Relaxed structures from a DFT study of the etch step (*O)3Si(CH3) + F(g) → (*O)3Si(CH2•) + HF(g) (F• taking H) on α-cristobalite SiO2(101) with 4.9 single silanols per nm²

They can include metastable forms and reference structures, such as a clean host or a free molecule. Learned potentials proposed many of the starting structures, and made any amorphous part.

A slab (CH18O63Si32), relaxed in r2SCAN+rVV10 with the first 40 atoms held:
114
Lattice="12.8567 0 0 -2.0524 12.6918 0 0 0 22.5" pbc="T T F"
H 7.08 2.814 6
H 3.353 5.987 6
H -0.375 9.16 6
H 8.755 12.333 6
H 1.73 0.184 6.474
H 10.859 3.357 6.474
H 7.132 6.53 6.474
H 3.405 9.703 6.474
O 5.86 1.102 7.332
O 2.133 4.275 7.332
O 11.262 7.448 7.332
O 7.535 10.621 7.332
Si 6.589 2.542 7.355
Si 2.862 5.715 7.355
Si -0.866 8.888 7.355
Si 8.264 12.061 7.355
Si 2.254 0.295 7.843
O 9.267 0.518 7.774
Si 11.383 3.467 7.843
O 5.539 3.691 7.774
Si 7.656 6.64 7.843
O 1.812 6.864 7.774
Si 3.929 9.813 7.843
O 10.941 10.037 7.774
O 0 2.816 7.898
O 9.129 5.989 7.898
O 5.402 9.162 7.898
O 1.675 12.335 7.898
Si 5.232 0.017 8.345
O 2.383 1.84 8.29
Si 1.505 3.19 8.345
O 11.512 5.013 8.29
Si 10.634 6.363 8.345
O 7.785 8.186 8.29
Si 6.907 9.536 8.345
O 4.058 11.358 8.29
O 7.806 2.577 8.414
O 4.078 5.75 8.414
O 0.351 8.923 8.414
O 9.481 12.096 8.414
Si 9.108 1.721 8.85
Si 10.776 11.238 8.848
O 10.408 2.678 8.861
Si 5.378 4.891 8.852
O 6.679 5.848 8.863
Si 1.649 8.066 8.854
O 2.953 9.02 8.865
O -0.773 12.187 8.866
O 5.261 0.625 9.839
O 1.538 3.835 9.822
O 10.671 7.014 9.818
O 6.904 10.167 9.832
O 8.942 1.15 10.348
O 5.193 4.299 10.344
O 10.535 10.665 10.338
O 1.446 7.506 10.357
O 0.135 2.128 11.23
O 9.189 5.355 11.202
Si 4.623 0.398 11.3
Si 0.881 3.565 11.264
Si 9.99 6.76 11.251
O 5.464 8.54 11.304
Si 6.259 9.952 11.296
O 1.765 11.681 11.311
O 3.599 1.612 11.608
O -0.163 4.748 11.605
O 8.979 7.967 11.591
O 5.274 11.174 11.661
Si 9.432 1.388 11.874
Si 5.678 4.521 11.875
Si 1.924 7.677 11.896
Si 11.051 10.84 11.859
O -0.338 10.184 12.004
O 10.898 0.762 12.128
O 7.152 3.913 12.121
O 3.398 7.066 12.107
O 9.563 2.96 12.227
O 5.79 6.09 12.224
Si 8.695 4.313 12.347
O 2.019 9.233 12.334
O -1.651 12.396 12.266
O 5.769 0.425 12.436
Si 12.452 1.101 12.37
O 2.043 3.602 12.39
O 11.147 6.751 12.383
Si 4.938 7.453 12.391
O 7.446 9.955 12.398
Si 1.177 10.609 12.364
Si 3.366 2.742 12.746
Si -0.396 5.879 12.743
O 8.373 0.651 12.833
O 4.634 3.74 12.835
O 0.878 6.87 12.834
Si 8.751 9.074 12.752
O 10.03 10.063 12.845
Si 5.074 12.299 12.831
O -0.166 1.788 13.83
O 8.916 5.013 13.806
O 1.298 11.342 13.821
O 5.085 8.043 13.894
H 0.746 1.769 14.151
O 3.018 2.02 14.167
H 9.819 4.966 14.152
O -0.754 5.162 14.162
H 5.98 8.175 14.228
O 8.424 8.337 14.166
H 3.427 1.163 14.324
H -0.396 4.28 14.313
H 8.7 7.418 14.259
H 4.134 10.786 14.506
C 4.918 11.545 14.494
H 1.097 10.814 14.597
H 5.855 11.066 14.782
H 4.682 12.304 15.242

A slab (CH18O63Si32), relaxed in r2SCAN+rVV10 with the first 40 atoms held:
114
Lattice="12.8567 0 0 -2.0524 12.6918 0 0 0 25" pbc="T T F"
H 7.08 2.814 6
H 3.353 5.987 6
H -0.375 9.16 6
H 8.755 12.333 6
H 1.73 0.184 6.474
H 10.859 3.357 6.474
H 7.132 6.53 6.474
H 3.405 9.703 6.474
O 5.86 1.102 7.332
O 2.133 4.275 7.332
O 11.262 7.448 7.332
O 7.535 10.621 7.332
Si 6.589 2.542 7.355
Si 2.862 5.715 7.355
Si -0.866 8.888 7.355
Si 8.264 12.061 7.355
Si 2.254 0.295 7.843
O 9.267 0.518 7.774
Si 11.383 3.467 7.843
O 5.539 3.691 7.774
Si 7.656 6.64 7.843
O 1.812 6.864 7.774
Si 3.929 9.813 7.843
O 10.941 10.037 7.774
O 0 2.816 7.898
O 9.129 5.989 7.898
O 5.402 9.162 7.898
O 1.675 12.335 7.898
Si 5.232 0.017 8.345
O 2.383 1.84 8.29
Si 1.505 3.19 8.345
O 11.512 5.013 8.29
Si 10.634 6.363 8.345
O 7.785 8.186 8.29
Si 6.907 9.536 8.345
O 4.058 11.358 8.29
O 7.806 2.577 8.414
O 4.078 5.75 8.414
O 0.351 8.923 8.414
O 9.481 12.096 8.414
Si 9.108 1.721 8.849
Si 10.776 11.238 8.848
O 10.408 2.679 8.862
Si 5.378 4.891 8.853
O 6.679 5.847 8.863
Si 1.649 8.065 8.855
O 2.952 9.02 8.865
O -0.773 12.187 8.866
O 5.261 0.626 9.839
O 1.538 3.835 9.822
O 10.671 7.014 9.818
O 6.904 10.167 9.832
O 8.943 1.152 10.349
O 5.192 4.299 10.345
O 10.535 10.665 10.339
O 1.447 7.506 10.359
O 0.135 2.129 11.231
O 9.189 5.354 11.2
Si 4.622 0.398 11.299
Si 0.881 3.565 11.265
Si 9.99 6.76 11.251
O 5.463 8.54 11.302
Si 6.259 9.952 11.295
O 1.765 11.681 11.31
O 3.6 1.613 11.608
O -0.163 4.749 11.606
O 8.978 7.967 11.59
O 5.274 11.174 11.66
Si 9.431 1.389 11.875
Si 5.678 4.521 11.876
Si 1.924 7.678 11.898
Si 11.05 10.84 11.86
O -0.339 10.185 12.006
O 10.898 0.764 12.129
O 7.152 3.913 12.12
O 3.397 7.068 12.11
O 9.563 2.96 12.229
O 5.789 6.091 12.224
Si 8.695 4.314 12.347
O 2.019 9.234 12.336
O -1.653 12.396 12.267
O 5.768 0.424 12.435
Si 12.451 1.102 12.371
O 2.043 3.602 12.391
O 11.146 6.751 12.383
Si 4.938 7.454 12.392
O 7.446 9.955 12.398
Si 1.176 10.61 12.364
Si 3.367 2.741 12.747
Si -0.397 5.879 12.744
O 8.372 0.652 12.834
O 4.634 3.74 12.837
O 0.878 6.871 12.835
Si 8.75 9.073 12.752
O 10.03 10.061 12.845
Si 5.074 12.299 12.83
O -0.166 1.788 13.832
O 8.915 5.015 13.805
O 1.297 11.345 13.82
O 5.089 8.045 13.893
H 0.748 1.772 14.15
O 3.017 2.017 14.166
H 9.817 4.967 14.152
O -0.754 5.164 14.164
H 5.985 8.173 14.227
O 8.423 8.335 14.164
H 3.421 1.156 14.319
H -0.392 4.285 14.318
H 8.7 7.416 14.258
H 4.138 10.78 14.504
C 4.917 11.544 14.493
H 1.087 10.82 14.596
H 5.857 11.07 14.782
H 4.676 12.301 15.241

A slab (CFH18O63Si32, net moment 1 μB), relaxed in r2SCAN+rVV10 with the first 40 atoms held:
115
Lattice="12.8567 0 0 -2.0524 12.6918 0 0 0 25" pbc="T T F"
H 7.08 2.814 6
H 3.353 5.987 6
H -0.375 9.16 6
H 8.755 12.333 6
H 1.73 0.184 6.474
H 10.859 3.357 6.474
H 7.132 6.53 6.474
H 3.405 9.703 6.474
O 5.86 1.102 7.332
O 2.133 4.275 7.332
O 11.262 7.448 7.332
O 7.535 10.621 7.332
Si 6.589 2.542 7.355
Si 2.862 5.715 7.355
Si -0.866 8.888 7.355
Si 8.264 12.061 7.355
Si 2.254 0.295 7.843
O 9.267 0.518 7.774
Si 11.383 3.467 7.843
O 5.539 3.691 7.774
Si 7.656 6.64 7.843
O 1.812 6.864 7.774
Si 3.929 9.813 7.843
O 10.941 10.037 7.774
O 0 2.816 7.898
O 9.129 5.989 7.898
O 5.402 9.162 7.898
O 1.675 12.335 7.898
Si 5.232 0.017 8.345
O 2.383 1.84 8.29
Si 1.505 3.19 8.345
O 11.512 5.013 8.29
Si 10.634 6.363 8.345
O 7.785 8.186 8.29
Si 6.907 9.536 8.345
O 4.058 11.358 8.29
O 7.806 2.577 8.414
O 4.078 5.75 8.414
O 0.351 8.923 8.414
O 9.481 12.096 8.414
Si 9.102 1.721 8.842
Si 10.777 11.237 8.845
O 10.412 2.668 8.866
Si 5.38 4.891 8.852
O 6.68 5.849 8.862
Si 1.651 8.066 8.858
O 2.953 9.021 8.862
O -0.778 12.195 8.868
O 5.272 0.642 9.83
O 1.517 3.796 9.842
O 10.679 7.012 9.819
O 6.92 10.179 9.825
O 8.871 1.144 10.327
O 5.215 4.295 10.344
O 10.546 10.661 10.338
O 1.468 7.513 10.365
O 9.287 5.302 11.221
Si 4.65 0.393 11.294
Si 0.925 3.591 11.323
Si 10.036 6.736 11.267
O 5.533 8.509 11.283
Si 6.296 9.935 11.294
O 1.779 11.686 11.278
O 0.121 2.175 11.378
O 3.634 1.604 11.633
O 8.993 7.915 11.621
O -0.092 4.786 11.675
O 5.29 11.13 11.679
Si 9.408 1.332 11.835
Si 11.099 10.779 11.85
O 10.881 0.656 11.946
Si 5.739 4.509 11.864
Si 1.983 7.706 11.894
O -0.281 10.166 11.963
O 7.216 3.893 12.083
O 3.452 7.071 12.079
O 9.612 2.887 12.23
O 5.848 6.075 12.219
Si 12.398 1.003 12.308
O 2.095 9.262 12.313
O -1.623 12.361 12.257
O 5.803 0.4 12.418
O 2.116 3.6 12.408
Si 8.761 4.26 12.351
O 11.198 6.769 12.389
Si 4.994 7.438 12.38
O 7.499 9.953 12.379
Si 1.225 10.619 12.368
O 8.402 0.594 12.839
Si 3.441 2.734 12.772
O 4.709 3.732 12.838
Si -0.332 5.939 12.797
Si 8.779 9.05 12.758
O 10.084 10.011 12.838
Si 5.083 12.256 12.847
O 0.947 6.92 12.857
O 8.971 4.928 13.821
O 12.503 1.44 13.917
O 5.142 8.035 13.877
O 1.314 11.23 13.862
H 1.213 12.177 14.012
O 3.217 1.94 14.171
H 9.869 4.897 14.178
O -0.702 5.285 14.233
H 6.035 8.14 14.227
O 8.417 8.363 14.186
H 8.796 7.5 14.38
H 4.097 10.786 14.53
C 4.9 11.525 14.513
H -0.064 4.71 14.682
H 2.701 2.394 14.849
H 0.425 2.492 14.753
H 5.825 11.033 14.82
F 0.878 3.189 15.244
H 4.667 12.3 15.246

A slab (CFH18O63Si32, net moment 1 μB), relaxed in r2SCAN+rVV10 with the first 40 atoms held:
115
Lattice="12.8567 0 0 -2.0524 12.6918 0 0 0 25" pbc="T T F"
H 7.08 2.814 6
H 3.353 5.987 6
H -0.375 9.16 6
H 8.755 12.333 6
H 1.73 0.184 6.474
H 10.859 3.357 6.474
H 7.132 6.53 6.474
H 3.405 9.703 6.474
O 5.86 1.102 7.332
O 2.133 4.275 7.332
O 11.262 7.448 7.332
O 7.535 10.621 7.332
Si 6.589 2.542 7.355
Si 2.862 5.715 7.355
Si -0.866 8.888 7.355
Si 8.264 12.061 7.355
Si 2.254 0.295 7.843
O 9.267 0.518 7.774
Si 11.383 3.467 7.843
O 5.539 3.691 7.774
Si 7.656 6.64 7.843
O 1.812 6.864 7.774
Si 3.929 9.813 7.843
O 10.941 10.037 7.774
O 0 2.816 7.898
O 9.129 5.989 7.898
O 5.402 9.162 7.898
O 1.675 12.335 7.898
Si 5.232 0.017 8.345
O 2.383 1.84 8.29
Si 1.505 3.19 8.345
O 11.512 5.013 8.29
Si 10.634 6.363 8.345
O 7.785 8.186 8.29
Si 6.907 9.536 8.345
O 4.058 11.358 8.29
O 7.806 2.577 8.414
O 4.078 5.75 8.414
O 0.351 8.923 8.414
O 9.481 12.096 8.414
Si 9.106 1.719 8.849
Si 10.779 11.241 8.839
O 10.406 2.678 8.862
Si 5.376 4.89 8.851
O 6.678 5.849 8.865
Si 1.649 8.065 8.851
O 2.954 9.019 8.865
O -0.772 12.19 8.866
O 5.29 0.645 9.829
O 1.531 3.839 9.821
O 10.643 6.996 9.833
O 6.909 10.159 9.839
O 8.936 1.114 10.332
O 5.181 4.293 10.337
O 1.442 7.503 10.349
O 10.57 10.647 10.327
Si 4.687 0.399 11.301
O 0.166 2.153 11.27
Si 0.921 3.583 11.292
O 9.24 5.344 11.314
Si 10.059 6.732 11.311
Si 6.289 9.934 11.309
O 1.878 11.658 11.296
O 5.553 8.501 11.352
O 3.634 1.575 11.632
O -0.105 4.769 11.668
O 9.051 7.942 11.714
O 5.294 11.128 11.706
Si 9.49 1.326 11.84
Si -1.678 10.861 11.807
Si 5.725 4.458 11.853
Si 2.003 7.656 11.86
O -0.227 10.175 11.932
O 10.956 0.671 12.017
O 7.197 3.82 12.013
O 3.474 7.009 11.97
O 9.633 2.896 12.182
O 5.861 6.021 12.248
O -1.537 12.414 12.192
O 2.14 9.211 12.299
Si 1.287 10.579 12.334
O 5.849 0.443 12.419
Si 12.483 1.071 12.351
O 2.117 3.601 12.378
Si 8.726 4.215 12.367
O 11.249 6.762 12.395
Si 4.992 7.376 12.379
O 7.533 9.99 12.372
Si 8.868 9.174 12.725
O 8.459 0.589 12.833
Si 3.412 2.716 12.762
O 4.703 3.689 12.841
Si -0.291 5.908 12.811
O 10.167 10.103 12.829
O 0.994 6.886 12.853
Si 5.123 12.289 12.851
O 1.375 11.296 13.799
O 12.581 1.655 13.856
O 8.955 4.717 13.887
O 5.116 7.97 13.881
H 0.595 1.888 14.198
O 3.066 2.017 14.19
H 3.417 1.133 14.334
O -0.462 5.291 14.291
H 8.318 5.307 14.318
O 8.497 8.665 14.269
H 11.572 4.83 14.482
H 5.576 7.415 14.522
H 4.125 10.829 14.536
C 4.933 11.562 14.521
H 1.18 10.76 14.571
H 7.794 7.411 14.77
H 5.852 11.054 14.821
F 7.316 6.615 15.056
H 4.717 12.336 15.26

A slab (CFH18O63Si32, net moment 1 μB), relaxed in r2SCAN+rVV10 with the first 40 atoms held:
115
Lattice="12.8567 0 0 -2.0524 12.6918 0 0 0 25" pbc="T T F"
H 7.08 2.814 6
H 3.353 5.987 6
H -0.375 9.16 6
H 8.755 12.333 6
H 1.73 0.184 6.474
H 10.859 3.357 6.474
H 7.132 6.53 6.474
H 3.405 9.703 6.474
O 5.86 1.102 7.332
O 2.133 4.275 7.332
O 11.262 7.448 7.332
O 7.535 10.621 7.332
Si 6.589 2.542 7.355
Si 2.862 5.715 7.355
Si -0.866 8.888 7.355
Si 8.264 12.061 7.355
Si 2.254 0.295 7.843
O 9.267 0.518 7.774
Si 11.383 3.467 7.843
O 5.539 3.691 7.774
Si 7.656 6.64 7.843
O 1.812 6.864 7.774
Si 3.929 9.813 7.843
O 10.941 10.037 7.774
O 0 2.816 7.898
O 9.129 5.989 7.898
O 5.402 9.162 7.898
O 1.675 12.335 7.898
Si 5.232 0.017 8.345
O 2.383 1.84 8.29
Si 1.505 3.19 8.345
O 11.512 5.013 8.29
Si 10.634 6.363 8.345
O 7.785 8.186 8.29
Si 6.907 9.536 8.345
O 4.058 11.358 8.29
O 7.806 2.577 8.414
O 4.078 5.75 8.414
O 0.351 8.923 8.414
O 9.481 12.096 8.414
Si 9.107 1.719 8.843
Si 5.374 4.892 8.846
Si 10.777 11.237 8.848
O 10.403 2.682 8.865
O 6.683 5.84 8.866
Si 1.653 8.067 8.852
O 2.954 9.023 8.863
O -0.774 12.189 8.864
O 5.289 0.646 9.828
O 1.521 3.825 9.83
O 10.65 6.979 9.837
O 6.925 10.182 9.823
O 8.928 1.125 10.332
O 5.143 4.304 10.331
O 10.557 10.644 10.333
O 1.484 7.506 10.356
Si 4.666 0.4 11.292
O 0.152 2.164 11.315
Si 0.922 3.586 11.309
Si 10.055 6.787 11.319
O 5.595 8.491 11.301
Si 6.32 9.938 11.299
O 1.812 11.684 11.272
O 9.232 5.385 11.373
O 3.641 1.602 11.621
O -0.083 4.789 11.685
O 9.047 7.99 11.671
O 5.288 11.118 11.677
Si 9.472 1.294 11.844
Si 5.687 4.485 11.84
Si -1.734 10.843 11.836
O 7.167 3.825 11.945
Si 2.016 7.7 11.876
O 10.939 0.667 12.026
O -0.27 10.169 11.959
O 3.49 7.075 12.061
O 9.612 2.889 12.18
O 5.865 6.038 12.233
O -1.567 12.404 12.201
Si 8.686 4.189 12.29
O 2.123 9.261 12.292
Si 1.239 10.61 12.328
O 5.821 0.409 12.418
Si 12.468 1.062 12.377
O 2.119 3.604 12.394
O 11.246 6.794 12.403
Si 5.032 7.421 12.385
O 7.518 9.998 12.382
O 8.425 0.585 12.83
Si 3.416 2.719 12.771
O 4.699 3.709 12.849
Si -0.29 5.938 12.809
O 0.984 6.933 12.846
Si 8.817 9.138 12.798
Si 5.101 12.256 12.835
O 10.118 10.098 12.861
O 1.341 11.351 13.782
O 12.529 1.617 13.891
O 8.782 4.578 13.911
O 5.174 8.008 13.886
H 0.505 1.953 14.238
O 3.102 2.003 14.193
O -0.504 5.244 14.248
H 6.066 8.141 14.232
O 8.441 8.496 14.236
H 3.383 1.086 14.286
H 4.152 10.756 14.513
C 4.927 11.524 14.505
H 1.128 10.834 14.562
H 9.497 5.652 14.738
H 9.043 7.87 14.664
H 5.866 11.058 14.812
H 11.727 5.661 14.851
F 9.931 6.366 15.231
H 4.671 12.288 15.24

A slab (CFH18O63Si32, net moment 1 μB), relaxed in r2SCAN+rVV10 with the first 40 atoms held:
115
Lattice="12.8567 0 0 -2.0524 12.6918 0 0 0 25" pbc="T T F"
H 7.08 2.814 6
H 3.353 5.987 6
H -0.375 9.16 6
H 8.755 12.333 6
H 1.73 0.184 6.474
H 10.859 3.357 6.474
H 7.132 6.53 6.474
H 3.405 9.703 6.474
O 5.86 1.102 7.332
O 2.133 4.275 7.332
O 11.262 7.448 7.332
O 7.535 10.621 7.332
Si 6.589 2.542 7.355
Si 2.862 5.715 7.355
Si -0.866 8.888 7.355
Si 8.264 12.061 7.355
Si 2.254 0.295 7.843
O 9.267 0.518 7.774
Si 11.383 3.467 7.843
O 5.539 3.691 7.774
Si 7.656 6.64 7.843
O 1.812 6.864 7.774
Si 3.929 9.813 7.843
O 10.941 10.037 7.774
O 0 2.816 7.898
O 9.129 5.989 7.898
O 5.402 9.162 7.898
O 1.675 12.335 7.898
Si 5.232 0.017 8.345
O 2.383 1.84 8.29
Si 1.505 3.19 8.345
O 11.512 5.013 8.29
Si 10.634 6.363 8.345
O 7.785 8.186 8.29
Si 6.907 9.536 8.345
O 4.058 11.358 8.29
O 7.806 2.577 8.414
O 4.078 5.75 8.414
O 0.351 8.923 8.414
O 9.481 12.096 8.414
Si 9.11 1.722 8.846
Si 10.774 11.236 8.848
O 10.408 2.679 8.863
Si 5.379 4.892 8.851
O 6.679 5.849 8.862
Si 1.65 8.064 8.856
O 2.952 9.022 8.863
O -0.773 12.186 8.866
O 1.536 3.838 9.82
O 10.672 7.022 9.814
O 6.92 10.177 9.826
O 5.235 0.61 9.853
O 8.947 1.147 10.347
O 5.21 4.3 10.345
O 10.51 10.657 10.33
O 1.465 7.487 10.352
O 0.155 2.133 11.245
O 9.208 5.363 11.206
Si 4.612 0.409 11.329
Si 0.889 3.576 11.269
Si 10.002 6.772 11.253
O 5.462 8.555 11.282
Si 6.275 9.952 11.283
O 1.765 11.699 11.406
O -0.159 4.755 11.611
O 8.983 7.973 11.597
O 5.289 11.185 11.635
O 3.629 1.643 11.671
Si 11.063 10.821 11.841
Si 9.471 1.393 11.859
Si 5.711 4.542 11.867
Si 1.945 7.681 11.89
O -0.338 10.14 11.927
O 10.927 0.754 12.109
O 7.179 3.919 12.12
O 3.421 7.069 12.114
O 9.593 2.962 12.21
O 5.832 6.115 12.195
O -1.622 12.379 12.232
Si 8.724 4.315 12.348
O 2.046 9.241 12.292
O 5.797 0.43 12.444
Si 12.485 1.081 12.367
O 2.056 3.628 12.386
O 11.162 6.769 12.38
Si 4.961 7.463 12.378
O 7.449 9.965 12.394
Si 1.141 10.578 12.404
Si -0.382 5.897 12.743
O 8.41 0.659 12.834
Si 3.387 2.803 12.782
O 4.666 3.79 12.844
O 0.902 6.872 12.829
Si 8.757 9.084 12.754
O 10.038 10.067 12.842
Si 5.117 12.32 12.781
O -0.149 1.736 13.841
O 8.953 4.99 13.814
O 5.145 8.064 13.875
O 1.026 11.099 13.924
H 9.862 4.957 14.146
H 0.746 1.677 14.2
O 3.034 2.172 14.235
O -0.757 5.197 14.166
H 6.052 8.143 14.196
O 8.399 8.36 14.166
H 8.762 7.481 14.322
H 1.635 11.711 14.347
H -0.317 4.37 14.388
C 4.988 11.525 14.437
H 4.439 10.596 14.581
H 3.704 1.652 14.694
H 3.555 12.574 15.039
F 4.761 0.193 15.348
H 5.652 11.783 15.257

A slab (CH17O63Si32, net moment 1 μB), relaxed in r2SCAN+rVV10 with the first 40 atoms held:
113
Lattice="12.8567 0 0 -2.0524 12.6918 0 0 0 25" pbc="T T F"
H 7.08 2.814 6
H 3.353 5.987 6
H -0.375 9.16 6
H 8.755 12.333 6
H 1.73 0.184 6.474
H 10.859 3.357 6.474
H 7.132 6.53 6.474
H 3.405 9.703 6.474
O 5.86 1.102 7.332
O 2.133 4.275 7.332
O 11.262 7.448 7.332
O 7.535 10.621 7.332
Si 6.589 2.542 7.355
Si 2.862 5.715 7.355
Si -0.866 8.888 7.355
Si 8.264 12.061 7.355
Si 2.254 0.295 7.843
O 9.267 0.518 7.774
Si 11.383 3.467 7.843
O 5.539 3.691 7.774
Si 7.656 6.64 7.843
O 1.812 6.864 7.774
Si 3.929 9.813 7.843
O 10.941 10.037 7.774
O 0 2.816 7.898
O 9.129 5.989 7.898
O 5.402 9.162 7.898
O 1.675 12.335 7.898
Si 5.232 0.017 8.345
O 2.383 1.84 8.29
Si 1.505 3.19 8.345
O 11.512 5.013 8.29
Si 10.634 6.363 8.345
O 7.785 8.186 8.29
Si 6.907 9.536 8.345
O 4.058 11.358 8.29
O 7.806 2.577 8.414
O 4.078 5.75 8.414
O 0.351 8.923 8.414
O 9.481 12.096 8.414
Si 9.108 1.721 8.85
Si 10.776 11.238 8.849
O 10.408 2.678 8.862
Si 5.378 4.891 8.852
O 6.679 5.848 8.863
Si 1.649 8.065 8.854
O 2.952 9.02 8.865
O -0.773 12.188 8.866
O 5.258 0.628 9.838
O 1.538 3.834 9.822
O 10.672 7.015 9.817
O 6.902 10.168 9.831
O 5.194 4.302 10.346
O 10.538 10.665 10.34
O 8.942 1.152 10.35
O 1.447 7.503 10.357
O 0.135 2.129 11.231
O 9.19 5.357 11.201
Si 4.623 0.401 11.299
Si 0.882 3.566 11.265
Si 9.991 6.763 11.25
O 5.464 8.542 11.308
Si 6.26 9.953 11.296
O 1.765 11.684 11.312
O 3.602 1.616 11.613
O -0.163 4.749 11.606
O 8.979 7.97 11.588
O 5.271 11.176 11.657
Si 9.434 1.391 11.875
Si 5.68 4.524 11.876
Si 1.925 7.675 11.895
Si 11.055 10.84 11.861
O -0.333 10.188 12.007
O 10.899 0.765 12.129
O 7.154 3.915 12.121
O 3.399 7.063 12.108
O 9.565 2.963 12.228
O 5.792 6.093 12.227
Si 8.696 4.317 12.347
O 2.024 9.232 12.331
O -1.651 12.397 12.267
O 5.778 0.43 12.425
Si 12.453 1.102 12.372
O 2.043 3.603 12.391
O 11.147 6.753 12.382
Si 4.937 7.454 12.394
O 7.45 9.96 12.393
Si 1.183 10.609 12.366
Si 3.368 2.746 12.749
Si -0.396 5.88 12.743
O 8.374 0.657 12.839
O 4.635 3.745 12.837
O 0.879 6.87 12.834
Si 8.752 9.076 12.751
O 10.034 10.061 12.845
Si 5.08 12.303 12.824
O -0.166 1.789 13.833
O 8.917 5.017 13.806
O 1.315 11.334 13.824
O 5.081 8.045 13.897
H 0.746 1.766 14.156
O 3.018 2.028 14.172
H 9.82 4.972 14.15
O -0.755 5.165 14.162
H 5.976 8.195 14.224
O 8.421 8.336 14.161
H 3.448 1.185 14.348
H -0.392 4.287 14.318
H 8.694 7.415 14.251
C 4.927 11.54 14.467
H 4.42 10.591 14.611
H 1.194 10.786 14.602
H 5.36 11.976 15.36

A slab (CH17O63Si32, net moment 1 μB), relaxed in r2SCAN+rVV10 with the first 40 atoms held:
113
Lattice="12.8567 0 0 -2.0524 12.6918 0 0 0 25" pbc="T T F"
H 7.08 2.814 6
H 3.353 5.987 6
H -0.375 9.16 6
H 8.755 12.333 6
H 1.73 0.184 6.474
H 10.859 3.357 6.474
H 7.132 6.53 6.474
H 3.405 9.703 6.474
O 5.86 1.102 7.332
O 2.133 4.275 7.332
O 11.262 7.448 7.332
O 7.535 10.621 7.332
Si 6.589 2.542 7.355
Si 2.862 5.715 7.355
Si -0.866 8.888 7.355
Si 8.264 12.061 7.355
Si 2.254 0.295 7.843
O 9.267 0.518 7.774
Si 11.383 3.467 7.843
O 5.539 3.691 7.774
Si 7.656 6.64 7.843
O 1.812 6.864 7.774
Si 3.929 9.813 7.843
O 10.941 10.037 7.774
O 0 2.816 7.898
O 9.129 5.989 7.898
O 5.402 9.162 7.898
O 1.675 12.335 7.898
Si 5.232 0.017 8.345
O 2.383 1.84 8.29
Si 1.505 3.19 8.345
O 11.512 5.013 8.29
Si 10.634 6.363 8.345
O 7.785 8.186 8.29
Si 6.907 9.536 8.345
O 4.058 11.358 8.29
O 7.806 2.577 8.414
O 4.078 5.75 8.414
O 0.351 8.923 8.414
O 9.481 12.096 8.414
Si 9.106 1.72 8.848
Si 5.379 4.892 8.849
Si 10.775 11.238 8.85
O 10.408 2.676 8.863
O 6.68 5.848 8.863
Si 1.649 8.065 8.857
O 2.953 9.019 8.864
O -0.773 12.188 8.866
O 5.261 0.63 9.837
O 1.543 3.816 9.832
O 10.671 7.016 9.817
O 6.909 10.17 9.829
O 8.921 1.147 10.344
O 5.203 4.297 10.342
O 10.528 10.681 10.344
O 1.454 7.503 10.361
O 0.124 2.106 11.23
O 9.219 5.339 11.205
Si 4.623 0.382 11.295
Si 0.886 3.535 11.273
Si 10.005 6.753 11.256
O 5.473 8.542 11.303
Si 6.268 9.953 11.294
O 1.767 11.668 11.296
O 3.598 1.596 11.619
O -0.145 4.725 11.624
O 8.984 7.949 11.607
O 5.278 11.175 11.649
Si 9.427 1.367 11.864
Si 5.706 4.53 11.863
Si 1.937 7.676 11.901
Si 11.064 10.83 11.862
O -0.325 10.182 11.971
O 10.89 0.719 12.082
O 7.174 3.911 12.115
O 3.413 7.061 12.104
O 9.578 2.936 12.226
O 5.811 6.096 12.214
Si 8.721 4.297 12.348
O 2.032 9.229 12.336
O -1.642 12.386 12.301
O 5.772 0.412 12.428
Si 12.431 1.076 12.36
O 2.04 3.532 12.412
O 11.17 6.745 12.377
Si 4.95 7.455 12.391
O 7.459 9.958 12.389
Si 1.185 10.599 12.374
Si 3.406 2.737 12.747
Si -0.378 5.871 12.748
O 8.377 0.638 12.841
O 4.66 3.749 12.829
O 0.901 6.852 12.835
Si 8.757 9.071 12.756
O 10.044 10.049 12.844
Si 5.077 12.29 12.827
O -0.249 1.782 13.825
O 8.94 4.985 13.811
O 5.101 8.034 13.895
O 1.302 11.208 13.873
H 1.089 12.137 14.009
H 9.847 4.959 14.147
O 3.171 2.005 14.193
O -0.747 5.158 14.168
H 5.993 8.211 14.215
O 8.412 8.35 14.172
H 0.607 1.671 14.251
H -0.41 4.266 14.306
H 8.718 7.445 14.296
C 4.911 11.53 14.469
H 4.085 10.87 14.711
H 3.865 2.098 14.849
H 5.647 11.665 15.253
